Relaxed structures from a DFT study of the Al-terminated θ-CuAl2(110) / 8.2 B atoms per nm² / Al2-terminated θ-CuAl2(110) junction

They can include metastable forms and reference structures, such as a clean host or a free molecule. Learned potentials proposed many of the starting structures, and made any amorphous part.

The stack (Al64B5Cu35), relaxed in r2SCAN under constraints:
104
Lattice="8.357 0 0 -4.0471 7.3117 0 0 0 38" pbc="T T F"
Al 3.536 1.273 6.5
Al -0.599 3.71 6.5
Al 3.624 6.147 6.5
Cu 1.425 0.054 7.27
Cu -0.642 1.273 7.27
Cu 5.647 2.492 7.27
Cu 3.58 3.71 7.27
Cu 1.512 4.929 7.27
Cu -0.555 6.147 7.27
Al 5.603 0.054 8.041
Al 1.469 2.492 8.041
Al -2.666 4.929 8.041
Al 0 0 9.392
Al 2.85 0.109 9.392
Al 4.222 2.437 9.392
Al -1.285 2.546 9.392
Al 0.088 4.874 9.392
Al 2.937 4.983 9.392
Al 5.603 0.054 10.744
Al 1.469 2.492 10.744
Al -2.666 4.929 10.744
Cu 1.421 0.043 11.482
Cu -0.641 1.268 11.472
Cu 5.656 2.502 11.492
Cu 3.587 3.726 11.498
Cu 1.509 4.92 11.478
Cu -0.554 6.138 11.506
Al 3.539 1.285 12.226
Al -0.576 3.688 12.293
Al 3.601 6.149 12.28
Al 0.81 1.358 13.544
Al -1.98 6.118 13.545
Al 6.31 1.237 13.574
Al 2.19 3.663 13.602
Al 4.989 3.676 13.622
Al 0.881 6.184 13.577
Al 3.595 1.278 14.937
Al 3.652 6.068 14.95
Al -0.797 3.63 15.03
B -2.626 5.008 15.415
Cu 1.46 0.059 15.616
Cu -0.647 1.208 15.583
Cu -0.589 6.121 15.634
Cu 1.46 4.877 15.658
Cu 3.635 3.597 15.776
Al 5.614 0.045 16.299
Al 1.37 2.482 16.376
B 4.81 5.073 16.924
B 4.468 1.838 17.01
B -2.039 4.336 16.969
Al 6.803 2.297 17.541
Al 2.943 0.428 17.696
B 4.826 3.357 17.671
Al 2.778 5.012 17.736
Al -4.016 7.282 17.694
Al -0.037 4.934 17.763
Al 5.56 0.138 19.068
Al 1.406 2.6 19.054
Al -2.657 5.074 19.06
Cu -0.705 1.374 19.739
Cu 1.396 0.172 19.785
Cu 5.599 2.62 19.767
Cu 3.571 3.802 19.76
Cu 1.473 5.008 19.828
Cu -0.572 6.287 19.812
Al 3.498 1.402 20.605
Al -0.641 3.803 20.592
Al 3.604 6.242 20.581
Al 6.255 1.342 21.896
Al 0.738 1.431 21.894
Al 2.127 3.749 21.912
Al 4.969 3.878 21.913
Al -2.009 6.214 21.919
Al 0.847 6.325 21.923
Al 3.495 1.384 23.294
Al -0.633 3.819 23.274
Al 3.585 6.262 23.269
Cu 1.388 0.166 24.011
Cu -0.68 1.384 24.011
Cu 5.61 2.603 24.011
Cu 3.543 3.821 24.011
Cu 1.475 5.04 24.011
Cu -0.592 6.259 24.011
Al 5.566 0.166 24.782
Al 1.432 2.603 24.782
Al -2.703 5.04 24.782
Al -0.037 0.111 26.133
Al 2.813 0.22 26.133
Al 4.185 2.548 26.133
Al -1.322 2.657 26.133
Al 0.05 4.986 26.133
Al 2.9 5.094 26.133
Al 5.566 0.166 27.485
Al 1.432 2.603 27.485
Al -2.703 5.04 27.485
Cu 1.388 0.166 28.255
Cu -0.68 1.384 28.255
Cu 5.61 2.603 28.255
Cu 3.543 3.821 28.255
Cu 1.475 5.04 28.255
Cu -0.592 6.259 28.255
Al 3.499 1.384 29.025
Al -0.636 3.821 29.025
Al 3.587 6.259 29.025

The stack (Al64B5Cu35), relaxed in r2SCAN under constraints:
104
Lattice="8.357 0 0 -4.0471 7.3117 0 0 0 38" pbc="T T F"
Al 3.536 1.273 6.5
Al -0.599 3.71 6.5
Al 3.624 6.147 6.5
Cu 1.425 0.054 7.27
Cu -0.642 1.273 7.27
Cu 5.647 2.492 7.27
Cu 3.58 3.71 7.27
Cu 1.512 4.929 7.27
Cu -0.555 6.147 7.27
Al 5.603 0.054 8.041
Al 1.469 2.492 8.041
Al -2.666 4.929 8.041
Al 0 0 9.392
Al 2.85 0.109 9.392
Al 4.222 2.437 9.392
Al -1.285 2.546 9.392
Al 0.088 4.874 9.392
Al 2.937 4.983 9.392
Al 5.603 0.054 10.744
Al 1.469 2.492 10.744
Al -2.666 4.929 10.744
Cu 1.416 0.059 11.518
Cu -0.636 1.277 11.482
Cu 5.666 2.503 11.478
Cu 3.576 3.725 11.475
Cu 1.509 4.926 11.48
Cu -0.556 6.133 11.525
Al 3.543 1.283 12.178
Al -0.559 3.685 12.311
Al 3.587 6.165 12.264
Al 4.96 3.696 13.509
Al 6.277 1.212 13.568
Al 2.147 3.682 13.601
Al -1.966 6.138 13.566
Al 0.825 6.176 13.637
Al 0.773 1.294 13.662
Al 3.519 1.477 14.816
Al -0.475 3.712 15.023
Al 3.695 6.229 14.95
B -2.666 4.878 15.276
Cu -0.694 1.256 15.627
Cu 1.539 4.951 15.643
Cu 5.669 2.587 15.7
Cu 3.652 3.827 15.705
Al -1.504 6.714 16.152
Al 5.488 0.04 16.28
Cu 1.488 2.351 16.336
B -1.887 4.517 16.812
B 4.964 5.388 16.8
Al 0.212 0.138 17.579
Al 0.126 5.04 17.635
Al 4.068 2.286 17.713
Al -1.206 2.535 17.704
Al 2.913 5.062 17.728
B 2.333 0.877 17.808
B 3.815 0.022 17.867
Al -2.655 4.934 18.942
Al 1.444 2.564 18.963
Al 5.678 0.064 19.083
Cu 1.472 0.117 19.731
Cu -0.515 6.207 19.746
Cu -0.633 1.3 19.783
Cu 5.648 2.515 19.76
Cu 3.605 3.72 19.771
Cu 1.542 4.93 19.805
Al -0.616 3.766 20.516
Al 3.71 6.155 20.527
Al 3.55 1.314 20.616
Al 6.315 1.263 21.889
Al 0.81 1.374 21.864
Al 2.197 3.684 21.898
Al 5.049 3.823 21.874
Al -1.932 6.163 21.856
Al 0.913 6.245 21.874
Al -0.545 3.761 23.231
Al 3.663 6.208 23.235
Al 3.582 1.331 23.29
Cu 1.47 0.11 23.973
Cu -0.597 1.329 23.973
Cu 5.693 2.548 23.973
Cu 3.625 3.766 23.973
Cu 1.558 4.985 23.973
Cu -0.509 6.204 23.973
Al 5.649 0.11 24.743
Al 1.514 2.548 24.743
Al -2.62 4.985 24.743
Al 0.046 0.056 26.095
Al 2.895 0.165 26.095
Al 4.268 2.493 26.095
Al -1.239 2.602 26.095
Al 0.133 4.931 26.095
Al 2.983 5.039 26.095
Al 5.649 0.11 27.446
Al 1.514 2.548 27.446
Al -2.62 4.985 27.446
Cu 1.47 0.11 28.217
Cu -0.597 1.329 28.217
Cu 5.693 2.548 28.217
Cu 3.625 3.766 28.217
Cu 1.558 4.985 28.217
Cu -0.509 6.204 28.217
Al 3.582 1.329 28.987
Al -0.553 3.766 28.987
Al 3.669 6.204 28.987

The stack (Al64B5Cu35), relaxed in r2SCAN under constraints:
104
Lattice="8.357 0 0 -4.0471 7.3117 0 0 0 38" pbc="T T F"
Al 3.536 1.273 6.5
Al -0.599 3.71 6.5
Al 3.624 6.147 6.5
Cu 1.425 0.054 7.27
Cu -0.642 1.273 7.27
Cu 5.647 2.492 7.27
Cu 3.58 3.71 7.27
Cu 1.512 4.929 7.27
Cu -0.555 6.147 7.27
Al 5.603 0.054 8.041
Al 1.469 2.492 8.041
Al -2.666 4.929 8.041
Al 0 0 9.392
Al 2.85 0.109 9.392
Al 4.222 2.437 9.392
Al -1.285 2.546 9.392
Al 0.088 4.874 9.392
Al 2.937 4.983 9.392
Al 5.603 0.054 10.744
Al 1.469 2.492 10.744
Al -2.666 4.929 10.744
Cu 1.429 0.065 11.469
Cu -0.637 1.275 11.479
Cu 5.648 2.498 11.501
Cu 3.586 3.707 11.466
Cu 1.517 4.916 11.471
Cu -0.562 6.146 11.502
Al 3.643 6.143 12.19
Al 3.516 1.288 12.275
Al -0.577 3.69 12.299
Al 6.312 1.298 13.546
Al 0.787 6.023 13.548
Al 0.756 1.343 13.608
Al 2.22 3.574 13.563
Al 5.012 3.736 13.571
Al -1.96 6.226 13.582
Al 3.624 6.12 14.838
Al 3.537 1.243 15.12
Al -0.724 3.879 15.086
B -2.679 5.014 15.341
Cu 1.543 7.259 15.447
Cu 1.542 4.835 15.556
Cu 1.338 0.013 15.695
Cu 7.577 1.406 15.673
Cu 3.758 3.716 15.665
Al 1.399 2.52 16.349
B 4.905 5.457 16.815
B -1.829 4.828 16.868
B 4.588 0.431 17.144
B 6.15 1.011 17.18
Al 0.191 5.536 17.446
Al 4.34 2.493 17.73
Al 2.871 4.853 17.681
Al 8.175 0.077 17.771
Al 2.6 0.336 17.797
Al -1.169 2.849 17.778
Al -2.68 5.033 18.96
Al 1.405 2.579 19.066
Al 5.59 0.156 19.196
Cu 1.475 5.029 19.742
Cu 3.556 3.764 19.831
Cu 1.348 0.124 19.865
Cu -0.668 1.397 19.928
Cu 5.652 2.647 19.911
Cu -0.604 6.245 19.881
Al 3.501 1.366 20.629
Al -0.617 3.855 20.636
Al 3.603 6.189 20.62
Al 2.127 3.773 21.946
Al 6.241 1.313 21.994
Al 0.774 1.451 21.989
Al 4.955 3.883 21.993
Al -2.021 6.212 21.992
Al 0.84 6.288 21.961
Al 3.492 1.39 23.331
Al -0.629 3.821 23.347
Al 3.579 6.26 23.33
Cu 1.385 0.169 24.077
Cu -0.683 1.388 24.077
Cu 5.607 2.607 24.077
Cu 3.54 3.825 24.077
Cu 1.472 5.044 24.077
Cu -0.595 6.262 24.077
Al 5.563 0.169 24.847
Al 1.428 2.607 24.847
Al -2.706 5.044 24.847
Al -0.04 0.115 26.199
Al 2.809 0.224 26.199
Al 4.182 2.552 26.199
Al -1.325 2.661 26.199
Al 0.047 4.99 26.199
Al 2.897 5.098 26.199
Al 5.563 0.169 27.55
Al 1.428 2.607 27.55
Al -2.706 5.044 27.55
Cu 1.385 0.169 28.321
Cu -0.683 1.388 28.321
Cu 5.607 2.607 28.321
Cu 3.54 3.825 28.321
Cu 1.472 5.044 28.321
Cu -0.595 6.262 28.321
Al 3.496 1.388 29.091
Al -0.639 3.825 29.091
Al 3.583 6.262 29.091

The stack (Al64B5Cu35), relaxed in r2SCAN under constraints:
104
Lattice="8.357 0 0 -4.0471 7.3117 0 0 0 38" pbc="T T F"
Al 3.536 1.273 6.5
Al -0.599 3.71 6.5
Al 3.624 6.147 6.5
Cu 1.425 0.054 7.27
Cu -0.642 1.273 7.27
Cu 5.647 2.492 7.27
Cu 3.58 3.71 7.27
Cu 1.512 4.929 7.27
Cu -0.555 6.147 7.27
Al 5.603 0.054 8.041
Al 1.469 2.492 8.041
Al -2.666 4.929 8.041
Al 0 0 9.392
Al 2.85 0.109 9.392
Al 4.222 2.437 9.392
Al -1.285 2.546 9.392
Al 0.088 4.874 9.392
Al 2.937 4.983 9.392
Al 5.603 0.054 10.744
Al 1.469 2.492 10.744
Al -2.666 4.929 10.744
Cu 1.435 0.062 11.494
Cu -0.638 1.275 11.483
Cu 5.642 2.485 11.501
Cu 3.572 3.695 11.475
Cu 1.522 4.927 11.47
Cu -0.548 6.153 11.479
Al -0.567 3.702 12.245
Al 3.637 6.145 12.192
Al 3.505 1.287 12.321
Al 4.947 3.739 13.527
Al 0.873 6.189 13.523
Al 0.813 1.332 13.598
Al 6.333 1.309 13.566
Al 2.132 3.672 13.596
Al -1.874 6.16 13.566
Al 3.639 6.169 14.817
Al -0.601 3.855 14.961
Al 3.68 1.054 15.143
B -2.651 4.959 15.29
B 5.766 0.057 15.354
Cu -0.668 1.237 15.632
Cu 1.482 5.096 15.642
Cu 5.679 2.559 15.684
Cu 3.597 3.767 15.669
Cu -2.58 7.248 15.671
Al 1.452 2.505 16.315
B 0.845 6.944 16.726
B -1.999 4.387 16.792
B 4.946 5.415 16.779
Al 0.088 4.974 17.648
Al 0.079 0.055 17.728
Al 2.913 0.127 17.72
Al -1.219 2.506 17.723
Al 4.183 2.455 17.755
Al 2.908 4.949 17.758
Al 5.6 0.029 18.83
Al -2.65 4.917 18.936
Al 1.485 2.493 19.027
Cu 1.446 0.036 19.816
Cu -0.636 1.231 19.797
Cu 5.668 2.463 19.784
Cu 3.602 3.713 19.83
Cu 1.503 4.92 19.808
Cu -0.56 6.115 19.826
Al 3.578 1.24 20.534
Al -0.608 3.695 20.563
Al 3.632 6.127 20.558
Al 6.302 1.192 21.913
Al 0.796 1.311 21.918
Al 2.161 3.625 21.908
Al 5.019 3.729 21.923
Al -1.977 6.061 21.926
Al 0.879 6.189 21.92
Al 3.541 1.24 23.265
Al -0.591 3.672 23.272
Al 3.622 6.121 23.282
Cu 1.429 0.023 24.015
Cu -0.639 1.242 24.015
Cu 5.651 2.46 24.015
Cu 3.584 3.679 24.015
Cu 1.516 4.897 24.015
Cu -0.551 6.116 24.015
Al 5.607 0.023 24.785
Al 1.472 2.46 24.785
Al -2.662 4.897 24.785
Al 2.854 0.077 26.137
Al 4.226 2.406 26.137
Al -1.281 2.514 26.137
Al 0.091 4.843 26.137
Al 2.941 4.952 26.137
Al 4.314 7.28 26.137
Al 5.607 0.023 27.488
Al 1.472 2.46 27.488
Al -2.662 4.897 27.488
Cu 1.429 0.023 28.259
Cu -0.639 1.242 28.259
Cu 5.651 2.46 28.259
Cu 3.584 3.679 28.259
Cu 1.516 4.897 28.259
Cu -0.551 6.116 28.259
Al 3.54 1.242 29.029
Al -0.595 3.679 29.029
Al 3.627 6.116 29.029

The stack (Al70B5Cu38), relaxed in r2SCAN under constraints:
113
Lattice="8.357 0 0 -4.0471 7.3117 0 0 0 38" pbc="T T F"
Al 3.536 1.273 6.5
Al -0.599 3.71 6.5
Al 3.624 6.147 6.5
Cu 1.425 0.054 7.27
Cu -0.642 1.273 7.27
Cu 5.647 2.492 7.27
Cu 3.58 3.71 7.27
Cu 1.512 4.929 7.27
Cu -0.555 6.147 7.27
Al 5.603 0.054 8.041
Al 1.469 2.492 8.041
Al -2.666 4.929 8.041
Al 0 0 9.392
Al 2.85 0.109 9.392
Al 4.222 2.437 9.392
Al -1.285 2.546 9.392
Al 0.088 4.874 9.392
Al 2.937 4.983 9.392
Al 5.603 0.054 10.744
Al 1.469 2.492 10.744
Al -2.666 4.929 10.744
Cu 1.42 0.053 11.509
Cu -0.639 1.287 11.502
Cu 5.659 2.501 11.526
Cu 3.591 3.722 11.5
Cu 1.505 4.922 11.507
Cu -0.567 6.126 11.51
Al 3.542 1.267 12.139
Al 3.615 6.166 12.182
Al -0.595 3.707 12.297
Al 0.746 1.291 13.65
Al 2.145 3.621 13.573
Al 5.017 3.751 13.632
Al -1.967 6.123 13.631
Al 0.874 6.233 13.59
Al 6.308 1.259 13.663
Al 3.566 1.268 14.777
Al 3.559 6.176 14.798
Al -0.635 3.635 14.991
Cu 3.56 3.668 15.636
Cu 1.506 4.925 15.647
Cu -0.516 6.219 15.743
Cu 1.431 0.08 15.792
Cu 7.656 1.201 15.821
Cu 5.616 2.44 16.042
Al -2.654 4.923 16.219
Al 1.37 2.51 16.461
Al 1.595 7.262 16.826
Cu 3.549 1.416 17.231
Cu 3.928 6.382 17.298
Al 0.17 4.995 17.769
Al 3.808 3.959 18.06
Al 7.021 2.162 18.246
Al -2.147 7.044 18.237
B 2.279 5.684 18.429
B 0.682 2.994 18.534
B 2.235 2.365 18.569
B 1.881 4.131 19.144
B -1.039 5.717 19.396
Al 0.909 6.739 19.821
Al 5.614 4.296 19.901
Al 3.738 6.622 19.86
Al 3.849 1.976 20
Al 0.877 1.506 20.148
Al -0.096 4.075 20.276
Al 6.552 1.736 21.084
Al 2.398 4.163 21.344
Al -1.689 6.564 21.298
Cu 4.47 0.562 22.032
Cu 4.525 5.37 21.966
Cu 2.43 6.606 22.047
Cu 2.379 1.695 22.11
Cu -1.759 4.098 22.228
Cu 0.288 2.828 22.253
Al 0.237 0.428 22.91
Al 4.471 2.956 22.864
Al 0.365 5.384 22.897
Al 3.037 0.452 24.212
Al 5.855 0.517 24.207
Al 1.765 3.004 24.246
Al 3.125 5.349 24.178
Al -2.414 5.449 24.209
Al -1.14 2.827 24.291
Al 0.262 0.502 25.614
Al 4.482 2.946 25.583
Al 0.361 5.389 25.58
Cu 4.446 0.508 26.326
Cu 2.378 1.727 26.326
Cu 0.311 2.945 26.326
Cu -1.756 4.164 26.326
Cu 4.533 5.382 26.326
Cu 2.466 6.601 26.326
Al 6.557 1.727 27.096
Al 2.422 4.164 27.096
Al -1.713 6.601 27.096
Al 0.953 1.672 28.448
Al 3.803 1.781 28.448
Al 5.176 4.109 28.448
Al -0.332 4.218 28.448
Al 1.041 6.547 28.448
Al 3.891 6.655 28.448
Al 6.557 1.727 29.799
Al 2.422 4.164 29.799
Al -1.713 6.601 29.799
Cu 4.446 0.508 30.569
Cu 2.378 1.727 30.569
Cu 0.311 2.945 30.569
Cu -1.756 4.164 30.569
Cu 4.533 5.382 30.569
Cu 2.466 6.601 30.569
Al 0.267 0.508 31.34
Al 4.489 2.945 31.34
Al 0.355 5.382 31.34

The stack (Al68B5Cu37), relaxed in r2SCAN under constraints:
110
Lattice="8.357 0 0 -4.0471 7.3117 0 0 0 38" pbc="T T F"
Al 3.536 1.273 6.5
Al -0.599 3.71 6.5
Al 3.624 6.147 6.5
Cu 1.425 0.054 7.27
Cu -0.642 1.273 7.27
Cu 5.647 2.492 7.27
Cu 3.58 3.71 7.27
Cu 1.512 4.929 7.27
Cu -0.555 6.147 7.27
Al 5.603 0.054 8.041
Al 1.469 2.492 8.041
Al -2.666 4.929 8.041
Al 0 0 9.392
Al 2.85 0.109 9.392
Al 4.222 2.437 9.392
Al -1.285 2.546 9.392
Al 0.088 4.874 9.392
Al 2.937 4.983 9.392
Al 5.603 0.054 10.744
Al 1.469 2.492 10.744
Al -2.666 4.929 10.744
Cu 1.417 0.047 11.517
Cu -0.639 1.269 11.494
Cu 5.646 2.49 11.489
Cu 3.582 3.715 11.5
Cu 1.514 4.929 11.506
Cu -0.562 6.137 11.497
Al 3.534 1.266 12.188
Al -0.596 3.696 12.223
Al 3.627 6.15 12.271
Al 6.295 1.212 13.57
Al 0.76 1.29 13.646
Al 2.119 3.633 13.589
Al 4.979 3.75 13.592
Al -1.997 6.086 13.624
Al 0.858 6.199 13.583
Al 3.449 1.236 14.826
Al -0.633 3.648 14.912
Al 3.686 6.109 14.952
Cu 5.572 2.436 15.661
Cu 3.517 3.642 15.684
Cu 1.487 4.907 15.721
Cu -0.577 6.05 15.676
Cu -0.657 1.226 15.751
Cu 1.486 0.071 15.931
Al 5.612 0.026 16.209
Al 5.62 4.834 16.423
Al 1.334 2.52 16.581
Al 3.879 1.875 17.538
B 0.901 5.845 17.66
Al 6.861 2.451 17.804
Al 2.863 4.781 17.809
Al 4.268 7.223 17.952
Al -1.156 6.302 18.06
B 1.98 0.917 18.289
B 2.124 2.59 18.769
Al 0.371 4.058 18.836
Al 5.656 0.082 19.058
B 5.143 2.354 19.249
Al 5.363 4.623 19.227
B 3.634 3.231 19.311
Cu 0.619 1.453 19.831
Al 2.698 0.123 20.525
Al 6.921 2.58 20.589
Al 2.868 4.976 20.622
Cu 4.851 1.293 21.126
Cu -1.328 5.005 21.093
Cu 6.999 0.103 21.171
Cu 2.761 2.538 21.165
Cu 0.699 3.755 21.274
Cu -3.386 6.185 21.256
Al 0.756 6.204 21.923
Al 4.901 3.764 22.103
Al 0.695 1.295 22.23
Al 3.464 1.279 23.288
Al 6.269 1.35 23.295
Al -0.718 3.693 23.33
Al 2.149 3.795 23.324
Al 3.534 6.14 23.334
Al -1.939 6.247 23.318
Al 0.788 6.192 24.643
Al 4.92 3.751 24.743
Al 0.695 1.319 24.819
Cu 6.943 0.096 25.422
Cu 4.875 1.315 25.422
Cu 2.808 2.533 25.422
Cu 0.741 3.752 25.422
Cu -1.327 4.971 25.422
Cu -3.394 6.189 25.422
Al 2.764 0.096 26.192
Al -1.37 2.533 26.192
Al 2.852 4.971 26.192
Al 5.518 0.042 27.544
Al 0.011 0.15 27.544
Al 1.383 2.479 27.544
Al 4.233 2.588 27.544
Al 5.606 4.916 27.544
Al 0.098 5.025 27.544
Al 2.764 0.096 28.895
Al -1.37 2.533 28.895
Al 2.852 4.971 28.895
Cu 6.943 0.096 29.666
Cu 4.875 1.315 29.666
Cu 2.808 2.533 29.666
Cu 0.741 3.752 29.666
Cu -1.327 4.971 29.666
Cu -3.394 6.189 29.666
Al 0.697 1.315 30.436
Al 4.919 3.752 30.436
Al 0.785 6.189 30.436

One of the parted halves (Al34B5Cu17), relaxed in r2SCAN with the first 21 atoms held:
56
Lattice="8.357 0 0 -4.0471 7.3117 0 0 0 38" pbc="T T F"
Al 3.536 1.273 6.5
Al -0.599 3.71 6.5
Al 3.624 6.147 6.5
Cu 1.425 0.054 7.27
Cu -0.642 1.273 7.27
Cu 5.647 2.492 7.27
Cu 3.58 3.71 7.27
Cu 1.512 4.929 7.27
Cu -0.555 6.147 7.27
Al 5.603 0.054 8.041
Al 1.469 2.492 8.041
Al -2.666 4.929 8.041
Al 0 0 9.392
Al 2.85 0.109 9.392
Al 4.222 2.437 9.392
Al -1.285 2.546 9.392
Al 0.088 4.874 9.392
Al 2.937 4.983 9.392
Al 5.603 0.054 10.744
Al 1.469 2.492 10.744
Al -2.666 4.929 10.744
Cu 1.432 0.06 11.53
Cu -0.64 1.291 11.491
Cu 5.658 2.507 11.515
Cu 3.581 3.697 11.527
Cu 1.494 4.905 11.482
Cu -0.56 6.138 11.493
Al 3.607 6.147 12.072
Al 3.553 1.265 12.219
Al -0.597 3.717 12.295
Al 6.245 1.196 13.579
Al 0.789 1.351 13.6
Al 2.163 3.708 13.645
Al -1.978 6.068 13.622
Al 0.873 6.162 13.596
Al 4.973 3.734 13.67
Al 3.57 6.096 14.675
Al 3.473 1.326 14.875
Al -0.642 3.776 14.974
Cu 7.682 1.187 15.586
Cu 5.637 2.519 15.714
Cu -0.507 6.221 15.672
Cu -2.707 7.232 15.742
Cu 1.591 4.928 15.88
Al 1.35 2.472 16.366
Al 5.443 0.168 16.474
Al 3.705 3.779 16.497
Al 3.53 6.457 17.398
Al -1.356 4.857 17.457
Al 2.961 0.666 17.652
B 0.701 0.837 17.714
B 4.779 1.901 17.698
Al 7.101 2.001 17.861
B 5.369 3.428 17.989
B 4.924 5.012 18.02
B -2.747 6.545 17.988

One of the parted halves (Al29B3Cu16), relaxed in r2SCAN with the first 21 atoms held:
48
Lattice="8.357 0 0 -4.0471 7.3117 0 0 0 38" pbc="T T F"
Al 3.536 1.273 6.5
Al -0.599 3.71 6.5
Al 3.624 6.147 6.5
Cu 1.425 0.054 7.27
Cu -0.642 1.273 7.27
Cu 5.647 2.492 7.27
Cu 3.58 3.71 7.27
Cu 1.512 4.929 7.27
Cu -0.555 6.147 7.27
Al 5.603 0.054 8.041
Al 1.469 2.492 8.041
Al -2.666 4.929 8.041
Al 0 0 9.392
Al 2.85 0.109 9.392
Al 4.222 2.437 9.392
Al -1.285 2.546 9.392
Al 0.088 4.874 9.392
Al 2.937 4.983 9.392
Al 5.603 0.054 10.744
Al 1.469 2.492 10.744
Al -2.666 4.929 10.744
Cu 1.421 0.068 11.485
Cu -0.65 1.277 11.469
Cu 5.647 2.5 11.469
Cu 3.593 3.725 11.521
Cu 1.514 4.905 11.509
Cu -0.558 6.129 11.459
Al 3.544 1.268 12.24
Al -0.613 3.71 12.333
Al 3.619 6.156 12.331
Al 6.219 1.14 13.483
Al 0.738 1.373 13.535
Al -1.968 6.182 13.524
Al 5.047 3.692 13.587
Al 0.819 6.149 13.563
Al 2.276 3.73 13.691
Al 3.49 1.338 14.968
Al -0.792 3.802 15.054
Al 3.652 5.936 15.11
B 5.602 2.187 15.438
B -2.563 5.266 15.549
Cu 1.311 0.047 15.639
Cu 7.567 1.295 15.567
Cu 1.425 4.908 15.676
Cu -0.635 6.223 15.661
B 5.419 3.737 15.776
Al 1.338 2.492 16.027
Al 5.551 0.028 16.053

One of the parted halves (Al35B2Cu19), relaxed in r2SCAN with the first 27 atoms held:
56
Lattice="8.357 0 0 -4.0471 7.3117 0 0 0 38" pbc="T T F"
Cu 1.46 0.035 23.997
Cu -0.607 1.254 23.997
Cu 5.682 2.473 23.997
Cu 3.615 3.691 23.997
Cu 1.547 4.91 23.997
Cu -0.52 6.129 23.997
Al 5.638 0.035 24.768
Al 1.504 2.473 24.768
Al -2.631 4.91 24.768
Al 2.885 0.09 26.119
Al 4.257 2.418 26.119
Al -1.25 2.527 26.119
Al 0.123 4.856 26.119
Al 2.972 4.964 26.119
Al -4.012 7.293 26.119
Al 5.638 0.035 27.471
Al 1.504 2.473 27.471
Al -2.631 4.91 27.471
Cu 1.46 0.035 28.241
Cu -0.607 1.254 28.241
Cu 5.682 2.473 28.241
Cu 3.615 3.691 28.241
Cu 1.547 4.91 28.241
Cu -0.52 6.129 28.241
Al 3.571 1.254 29.011
Al -0.564 3.691 29.011
Al 3.659 6.129 29.011
B 5.063 0.811 16.989
B 0.973 6.513 17.051
Al 6.799 2.268 17.491
Al 0.226 0.023 17.557
Al 2.997 0.16 17.6
Al -0.019 4.664 17.678
Al 2.86 5.194 17.7
Cu 4.128 2.408 17.827
Al 1.579 2.519 18.772
Al -2.631 4.848 18.888
Al 5.625 0.058 19.087
Cu -0.558 1.28 19.68
Cu 1.516 0.057 19.758
Cu 5.706 2.488 19.838
Cu 3.621 3.753 19.765
Cu 1.519 4.896 19.85
Cu -0.552 6.079 19.799
Al 3.7 6.165 20.449
Al 3.572 1.289 20.499
Al -0.551 3.658 20.547
Al 6.347 1.196 21.882
Al 0.813 1.3 21.877
Al 2.187 3.62 21.895
Al 5.042 3.749 21.899
Al -1.954 6.082 21.905
Al 0.906 6.2 21.91
Al 3.569 1.251 23.206
Al -0.558 3.688 23.245
Al 3.651 6.136 23.191

One of the parted halves (Al29B4Cu16), relaxed in r2SCAN with the first 21 atoms held:
49
Lattice="8.357 0 0 -4.0471 7.3117 0 0 0 38" pbc="T T F"
Al 3.536 1.273 6.5
Al -0.599 3.71 6.5
Al 3.624 6.147 6.5
Cu 1.425 0.054 7.27
Cu -0.642 1.273 7.27
Cu 5.647 2.492 7.27
Cu 3.58 3.71 7.27
Cu 1.512 4.929 7.27
Cu -0.555 6.147 7.27
Al 5.603 0.054 8.041
Al 1.469 2.492 8.041
Al -2.666 4.929 8.041
Al 0 0 9.392
Al 2.85 0.109 9.392
Al 4.222 2.437 9.392
Al -1.285 2.546 9.392
Al 0.088 4.874 9.392
Al 2.937 4.983 9.392
Al 5.603 0.054 10.744
Al 1.469 2.492 10.744
Al -2.666 4.929 10.744
Cu 1.417 0.048 11.485
Cu -0.646 1.281 11.483
Cu 5.65 2.501 11.486
Cu 3.586 3.717 11.486
Cu 1.521 4.93 11.483
Cu -0.557 6.137 11.485
Al 3.527 1.258 12.298
Al -0.6 3.719 12.377
Al 3.632 6.15 12.377
Al 6.31 1.222 13.537
Al 0.791 1.339 13.54
Al 2.147 3.675 13.537
Al -1.958 6.131 13.545
Al 0.876 6.215 13.539
Al 4.964 3.697 13.571
Al 3.639 1.449 15.054
Al -0.87 3.814 15.217
Al 3.846 5.961 15.218
B 5.788 2.279 15.484
B 3.325 3.731 15.484
Cu -0.655 1.378 15.641
Cu 1.61 4.969 15.641
Cu 1.463 0.125 15.672
B -2.423 5.342 15.661
Cu -0.512 6.216 15.671
B 5.059 3.857 15.759
Al 5.664 0.102 16.046
Al 1.481 2.568 16.047

One of the parted halves (Al35BCu19), relaxed in r2SCAN with the first 27 atoms held:
55
Lattice="8.357 0 0 -4.0471 7.3117 0 0 0 38" pbc="T T F"
Cu 1.46 0.035 23.997
Cu -0.607 1.254 23.997
Cu 5.682 2.473 23.997
Cu 3.615 3.691 23.997
Cu 1.547 4.91 23.997
Cu -0.52 6.129 23.997
Al 5.638 0.035 24.768
Al 1.504 2.473 24.768
Al -2.631 4.91 24.768
Al 2.885 0.09 26.119
Al 4.257 2.418 26.119
Al -1.25 2.527 26.119
Al 0.123 4.856 26.119
Al 2.972 4.964 26.119
Al -4.012 7.293 26.119
Al 5.638 0.035 27.471
Al 1.504 2.473 27.471
Al -2.631 4.91 27.471
Cu 1.46 0.035 28.241
Cu -0.607 1.254 28.241
Cu 5.682 2.473 28.241
Cu 3.615 3.691 28.241
Cu 1.547 4.91 28.241
Cu -0.52 6.129 28.241
Al 3.571 1.254 29.011
Al -0.564 3.691 29.011
Al 3.659 6.129 29.011
Al -1.287 6.828 17.417
Al 6.125 2.213 17.516
Al 0.069 0.11 17.555
B -0.171 2.25 17.586
Al -0.033 4.44 17.723
Al 2.837 5.248 17.79
Cu 3.926 1.474 18.263
Al 1.646 2.388 18.643
Al -2.698 4.908 18.958
Al 1.584 7.299 19.21
Cu 3.59 3.668 19.645
Cu -0.575 1.328 19.693
Cu 1.456 0.006 19.772
Cu 1.483 4.829 19.807
Cu -0.551 6.071 19.793
Cu 5.648 2.478 19.911
Al 3.655 6.094 20.522
Al -0.58 3.665 20.609
Al 3.504 1.249 20.694
Al 6.358 1.184 21.892
Al 0.821 1.298 21.867
Al 2.203 3.639 21.893
Al 5.008 3.761 21.903
Al -1.95 6.072 21.906
Al 0.9 6.17 21.898
Al 3.661 6.12 23.205
Al 3.562 1.26 23.327
Al -0.563 3.695 23.292
